Relaxed structures from a DFT study of trimethyl(pyrrolidino)silane adsorbed on bare Co(0001)

They can include metastable forms and reference structures, such as a clean host or a free molecule. Learned potentials proposed many of the starting structures, and made any amorphous part.

A slab (C7Co112H17NSi, net moment 188.7 μB), relaxed in vdW-DF2 with the first 56 atoms held:
138
Lattice="13.4975 0 0 -6.7487 11.6892 0 0 0 31.065" pbc="T T F"
Co 3.856 0.556 5.177
Co 10.606 0.556 5.177
Co -0.483 1.392 5.177
Co 6.267 1.392 5.177
Co 1.928 2.226 5.177
Co 8.678 2.226 5.177
Co 4.339 3.062 5.177
Co 11.087 3.062 5.177
Co 0 3.897 5.177
Co 6.748 3.897 5.177
Co 2.411 4.731 5.177
Co 9.159 4.731 5.177
Co -1.928 5.566 5.177
Co 4.82 5.566 5.177
Co 0.482 6.402 5.177
Co 7.231 6.402 5.177
Co -3.856 7.236 5.177
Co 2.892 7.236 5.177
Co -1.447 8.071 5.177
Co 5.303 8.071 5.177
Co 0.964 8.906 5.177
Co 7.712 8.906 5.177
Co -3.375 9.741 5.177
Co 3.375 9.741 5.177
Co -0.964 10.576 5.177
Co 5.784 10.576 5.177
Co -5.303 11.411 5.177
Co 1.447 11.411 5.177
Co 5.303 0.279 7.249
Co 12.051 0.279 7.249
Co 0.964 1.113 7.249
Co 7.712 1.113 7.249
Co 3.375 1.948 7.249
Co 10.123 1.948 7.249
Co -0.964 2.783 7.249
Co 5.784 2.783 7.249
Co 1.447 3.618 7.249
Co 8.195 3.618 7.249
Co 3.856 4.453 7.249
Co 10.606 4.453 7.249
Co -0.483 5.288 7.249
Co 6.267 5.288 7.249
Co 1.928 6.123 7.249
Co 8.677 6.123 7.249
Co -2.411 6.957 7.249
Co 4.339 6.957 7.249
Co 0 7.793 7.249
Co 6.748 7.793 7.249
Co -4.339 8.628 7.249
Co 2.411 8.628 7.249
Co -1.928 9.462 7.249
Co 4.82 9.462 7.249
Co 0.483 10.298 7.249
Co 7.231 10.298 7.249
Co -3.856 11.133 7.249
Co 2.892 11.133 7.249
Co 3.867 0.557 9.364
Co 10.614 0.557 9.365
Co -0.472 1.392 9.364
Co 6.277 1.393 9.366
Co 1.939 2.228 9.365
Co 8.687 2.227 9.365
Co 4.349 3.062 9.366
Co 11.097 3.06 9.364
Co 0.011 3.896 9.364
Co 6.758 3.896 9.365
Co 2.42 4.732 9.365
Co 9.168 4.734 9.366
Co -1.919 5.566 9.36
Co 4.83 5.567 9.364
Co 0.493 6.402 9.362
Co 7.242 6.401 9.365
Co -3.85 7.24 9.375
Co 2.902 7.237 9.365
Co -1.436 8.073 9.361
Co 5.311 8.072 9.361
Co 0.974 8.908 9.364
Co 7.728 8.905 9.366
Co -3.367 9.738 9.372
Co 3.383 9.742 9.365
Co -0.955 10.578 9.364
Co 5.793 10.577 9.36
Co -5.292 11.413 9.361
Co 1.456 11.412 9.366
Co 6.751 7.793 11.35
Co 5.312 0.281 11.365
Co 12.059 0.282 11.362
Co 0.972 1.117 11.361
Co 7.722 1.115 11.366
Co 10.132 1.949 11.365
Co 3.385 1.953 11.364
Co -0.955 2.784 11.365
Co 5.794 2.785 11.366
Co 1.456 3.619 11.365
Co 8.204 3.615 11.364
Co 10.617 4.448 11.358
Co 3.865 4.455 11.365
Co -0.469 5.286 11.358
Co 6.272 5.287 11.362
Co 1.937 6.125 11.364
Co 8.684 6.115 11.373
Co -2.392 6.955 11.352
Co 4.344 6.958 11.362
Co 0.014 7.796 11.357
Co -4.333 8.634 11.392
Co 2.419 8.63 11.365
Co -1.914 9.468 11.36
Co 4.826 9.466 11.359
Co 0.492 10.3 11.365
Co 7.236 10.305 11.35
Co -3.846 11.141 11.36
Co 2.9 11.135 11.365
H 8.724 6.397 13.852
H -1.939 6.802 13.918
H 6.226 9.119 14.018
H -4.925 11.272 14.178
H -2.429 9.113 14.301
C 8.915 6.754 14.882
N -4.3 8.22 14.88
C -2.19 7.026 14.963
H 10.306 5.057 15.083
C -2.822 8.431 15.063
C 6.321 8.988 15.1
H 5.995 7.971 15.339
C -4.887 11.098 15.259
C -3.312 6.082 15.442
H 8.019 6.514 15.462
H -1.269 6.941 15.543
H 5.62 9.679 15.579
H -3.868 11.313 15.595
H 1.196 0.136 15.735
Si 8.083 9.335 15.683
H -2.603 8.877 16.043
H -3.349 6.058 16.536
C 8.153 9.095 17.568
H 7.863 8.078 17.85
H -4.34 9.276 17.963
H 7.471 9.783 18.078

The free adsorbate (C7H17NSi), relaxed in rev-vdW-DF2:
26
C7H17NSi
Si -0.724 1.028 0.227
C -2.415 0.909 -0.58
H -2.925 -0.028 -0.309
H -3.062 1.739 -0.258
H -2.336 0.944 -1.677
C -0.947 0.992 2.1
H -1.434 0.06 2.427
H 0.022 1.06 2.617
H -1.571 1.83 2.45
C 0.148 2.619 -0.251
H -0.456 3.492 0.042
H 1.124 2.713 0.247
H 0.315 2.674 -1.337
C 2.067 -1.692 -0.867
C 0.973 -2.572 -0.257
C -0.277 -1.685 -0.354
N 0.237 -0.302 -0.337
C 1.705 -0.311 -0.319
H 3.084 -2.006 -0.597
H 1.984 -1.689 -1.966
H 0.846 -3.537 -0.766
H 1.209 -2.776 0.8
H -0.83 -1.886 -1.291
H -0.974 -1.885 0.481
H 2.122 -0.196 0.706
H 2.114 0.507 -0.932

The free adsorbate (C7H17NSi), relaxed in vdW-DF2:
26
C7H17NSi
Si -0.731 1.036 0.225
C -2.442 0.922 -0.576
H -2.948 -0.012 -0.314
H -3.084 1.744 -0.245
H -2.371 0.967 -1.666
C -0.942 0.997 2.114
H -1.422 0.07 2.441
H 0.025 1.065 2.621
H -1.56 1.829 2.468
C 0.14 2.645 -0.259
H -0.459 3.51 0.039
H 1.114 2.74 0.229
H 0.3 2.704 -1.339
C 2.094 -1.71 -0.852
C 0.976 -2.598 -0.264
C -0.283 -1.703 -0.365
N 0.233 -0.3 -0.352
C 1.72 -0.311 -0.325
H 3.094 -2.021 -0.546
H 2.049 -1.72 -1.945
H 0.854 -3.546 -0.792
H 1.194 -2.822 0.784
H -0.829 -1.901 -1.296
H -0.974 -1.897 0.465
H 2.124 -0.179 0.693
H 2.127 0.491 -0.945

A slab (C7Co112H17NSi, net moment 185.5 μB), relaxed in rev-vdW-DF2 with the first 56 atoms held:
138
Lattice="13.0856 0 0 -6.5428 11.3324 0 0 0 30.117" pbc="T T F"
Co 3.738 0.539 5.019
Co 10.282 0.539 5.019
Co -0.468 1.349 5.019
Co 6.076 1.349 5.019
Co 1.869 2.158 5.019
Co 8.413 2.158 5.019
Co 4.206 2.969 5.019
Co 10.749 2.969 5.019
Co 0 3.778 5.019
Co 6.542 3.778 5.019
Co 2.337 4.587 5.019
Co 8.879 4.587 5.019
Co -1.869 5.396 5.019
Co 4.673 5.396 5.019
Co 0.468 6.206 5.019
Co 7.01 6.206 5.019
Co -3.739 7.015 5.019
Co 2.804 7.015 5.019
Co -1.402 7.824 5.019
Co 5.141 7.824 5.019
Co 0.935 8.634 5.019
Co 7.477 8.634 5.019
Co -3.272 9.444 5.019
Co 3.272 9.444 5.019
Co -0.935 10.253 5.019
Co 5.608 10.253 5.019
Co -5.141 11.063 5.019
Co 1.402 11.063 5.019
Co 5.141 0.27 7.028
Co 11.683 0.27 7.028
Co 0.935 1.079 7.028
Co 7.477 1.079 7.028
Co 3.272 1.888 7.028
Co 9.814 1.888 7.028
Co -0.935 2.698 7.028
Co 5.608 2.698 7.028
Co 1.402 3.508 7.028
Co 7.945 3.508 7.028
Co 3.738 4.317 7.028
Co 10.282 4.317 7.028
Co -0.468 5.127 7.028
Co 6.076 5.127 7.028
Co 1.869 5.936 7.028
Co 8.413 5.936 7.028
Co -2.337 6.745 7.028
Co 4.206 6.745 7.028
Co 0 7.555 7.028
Co 6.542 7.555 7.028
Co -4.206 8.364 7.028
Co 2.337 8.364 7.028
Co -1.869 9.174 7.028
Co 4.673 9.174 7.028
Co 0.468 9.984 7.028
Co 7.01 9.984 7.028
Co -3.739 10.793 7.028
Co 2.804 10.793 7.028
Co 3.743 0.538 9.067
Co 10.289 0.537 9.071
Co 6.081 1.345 9.068
Co -0.468 1.352 9.063
Co 1.877 2.165 9.064
Co 8.419 2.157 9.063
Co 4.211 2.969 9.066
Co 10.747 2.973 9.064
Co 0.006 3.783 9.066
Co 6.549 3.776 9.063
Co 2.343 4.592 9.071
Co 8.88 4.613 9.113
Co -1.87 5.405 9.076
Co 4.681 5.402 9.067
Co 0.474 6.208 9.071
Co 7.04 6.201 9.101
Co -3.754 7.008 9.126
Co 2.807 7.017 9.073
Co -1.404 7.82 9.064
Co 5.145 7.825 9.063
Co 0.938 8.633 9.075
Co 7.484 8.641 9.087
Co -3.27 9.445 9.079
Co 3.277 9.443 9.074
Co -0.926 10.254 9.066
Co 5.62 10.252 9.078
Co -5.136 11.062 9.084
Co 1.409 11.06 9.073
Co 5.149 0.268 11.007
Co 11.687 0.275 11.011
Co 0.929 1.118 10.993
Co 7.483 1.068 11.014
Co 3.275 1.902 11.005
Co 9.821 1.884 11
Co -0.928 2.698 10.997
Co 5.605 2.684 10.999
Co 1.406 3.519 11.013
Co 7.948 3.471 10.991
Co 3.732 4.32 11.009
Co 10.313 4.313 11.022
Co -0.453 5.134 11.011
Co 6.057 5.108 10.996
Co 1.874 5.941 11.019
Co 4.203 6.75 11.01
Co 6.521 7.548 10.992
Co 0.002 7.55 11.013
Co -4.199 8.395 11.048
Co 2.339 8.367 11.022
Co -1.836 9.162 10.989
Co 4.676 9.178 11.012
Co 0.476 9.982 11.018
Co -3.728 10.816 11.039
Co 2.812 10.792 11.02
Co -2.331 6.73 11.051
Co 7.016 9.995 11.063
Co 8.371 5.912 11.261
C -4.65 9.853 12.642
H -3.993 10.678 13.03
Si -2.957 5.768 13.147
H -4.25 8.922 13.092
H -5.656 10.032 13.097
H 5.729 4.367 13.239
H 8.001 3.537 13.292
N 8.311 5.667 13.395
H 10.532 3.257 13.604
H 5.469 6.621 13.717
H 7.602 7.662 13.695
H -1.138 4.277 13.936
C -2.236 4.229 14.01
C 7.777 4.393 13.958
H -2.584 8.172 13.987
C 6.287 4.639 14.16
C 7.599 6.695 14.207
H -1.184 7.113 14.211
C -2.283 7.154 14.262
C 6.175 6.155 14.425
H 8.267 4.189 14.929
H 5.877 4.019 14.969
H 10.571 4.272 15.079
H 8.116 6.814 15.177
H -2.587 6.957 15.305
H 5.824 6.383 15.44

A slab (C7Co112H17NSi, net moment 187.9 μB), relaxed in vdW-DF2 with the first 56 atoms held:
138
Lattice="13.4975 0 0 -6.7487 11.6892 0 0 0 31.065" pbc="T T F"
Co 3.856 0.556 5.177
Co 10.606 0.556 5.177
Co -0.483 1.392 5.177
Co 6.267 1.392 5.177
Co 1.928 2.226 5.177
Co 8.678 2.226 5.177
Co 4.339 3.062 5.177
Co 11.087 3.062 5.177
Co 0 3.897 5.177
Co 6.748 3.897 5.177
Co 2.411 4.731 5.177
Co 9.159 4.731 5.177
Co -1.928 5.566 5.177
Co 4.82 5.566 5.177
Co 0.482 6.402 5.177
Co 7.231 6.402 5.177
Co -3.856 7.236 5.177
Co 2.892 7.236 5.177
Co -1.447 8.071 5.177
Co 5.303 8.071 5.177
Co 0.964 8.906 5.177
Co 7.712 8.906 5.177
Co -3.375 9.741 5.177
Co 3.375 9.741 5.177
Co -0.964 10.576 5.177
Co 5.784 10.576 5.177
Co -5.303 11.411 5.177
Co 1.447 11.411 5.177
Co 5.303 0.279 7.249
Co 12.051 0.279 7.249
Co 0.964 1.113 7.249
Co 7.712 1.113 7.249
Co 3.375 1.948 7.249
Co 10.123 1.948 7.249
Co -0.964 2.783 7.249
Co 5.784 2.783 7.249
Co 1.447 3.618 7.249
Co 8.195 3.618 7.249
Co 3.856 4.453 7.249
Co 10.606 4.453 7.249
Co -0.483 5.288 7.249
Co 6.267 5.288 7.249
Co 1.928 6.123 7.249
Co 8.677 6.123 7.249
Co -2.411 6.957 7.249
Co 4.339 6.957 7.249
Co 0 7.793 7.249
Co 6.748 7.793 7.249
Co -4.339 8.628 7.249
Co 2.411 8.628 7.249
Co -1.928 9.462 7.249
Co 4.82 9.462 7.249
Co 0.483 10.298 7.249
Co 7.231 10.298 7.249
Co -3.856 11.133 7.249
Co 2.892 11.133 7.249
Co 11.091 3.06 9.349
Co 5.307 8.069 9.347
Co 3.859 0.55 9.37
Co 10.612 0.556 9.357
Co -0.466 1.391 9.37
Co 6.271 1.389 9.36
Co 1.928 2.221 9.371
Co 8.684 2.226 9.354
Co 4.345 3.063 9.354
Co 0.01 3.898 9.351
Co 6.755 3.896 9.351
Co 2.42 4.732 9.361
Co 9.158 4.759 9.395
Co -1.92 5.578 9.355
Co 4.83 5.571 9.353
Co 0.494 6.405 9.357
Co 7.271 6.398 9.396
Co -3.853 7.208 9.393
Co 2.899 7.238 9.364
Co -1.45 8.065 9.352
Co 0.97 8.906 9.361
Co 7.716 8.918 9.355
Co 3.38 9.742 9.361
Co -3.365 9.754 9.353
Co -0.953 10.576 9.358
Co 5.8 10.574 9.37
Co -5.295 11.414 9.381
Co 1.452 11.412 9.364
Co 12.018 0.286 11.343
Co 3.407 1.98 11.341
Co -0.953 2.78 11.343
Co 8.201 3.602 11.338
Co 10.626 4.446 11.331
Co -0.463 5.289 11.34
Co 6.264 5.279 11.34
Co 6.738 7.813 11.326
Co -4.316 8.605 11.306
Co -1.922 9.457 11.335
Co 5.308 0.275 11.356
Co 0.971 1.117 11.42
Co 7.718 1.111 11.363
Co 10.124 1.955 11.355
Co 5.796 2.781 11.353
Co 1.453 3.62 11.353
Co 3.858 4.463 11.358
Co 1.937 6.128 11.362
Co -2.39 6.933 11.437
Co 4.346 6.963 11.355
Co -0.004 7.791 11.353
Co 2.411 8.629 11.365
Co 4.819 9.467 11.35
Co 0.484 10.294 11.363
Co 7.236 10.302 11.41
Co -3.85 11.135 11.411
Co 2.889 11.13 11.364
Co 8.655 6.13 11.66
C -5.289 11.409 13.169
H 1.133 0.686 13.579
H -5.966 10.646 13.579
H -4.289 11.211 13.581
Si -2.88 6.551 13.706
N 8.807 6.203 13.917
H 6.338 4.606 14.023
H 7.914 8.159 14.002
H 8.689 4.057 14.074
H 5.874 6.887 14.134
H -2.182 4.149 14.245
H -3.027 9.001 14.411
H -0.873 5.303 14.491
C 8.4 4.941 14.645
C -1.949 5.149 14.616
C 7.978 7.26 14.616
H -1.409 8.333 14.627
C -2.475 8.116 14.734
C 6.876 5.068 14.855
C 6.604 6.604 14.896
H 8.909 4.902 15.617
H 8.46 7.528 15.564
H -2.172 5.182 15.689
H 6.563 4.562 15.769
H -2.682 7.943 15.797
H 6.214 6.931 15.861
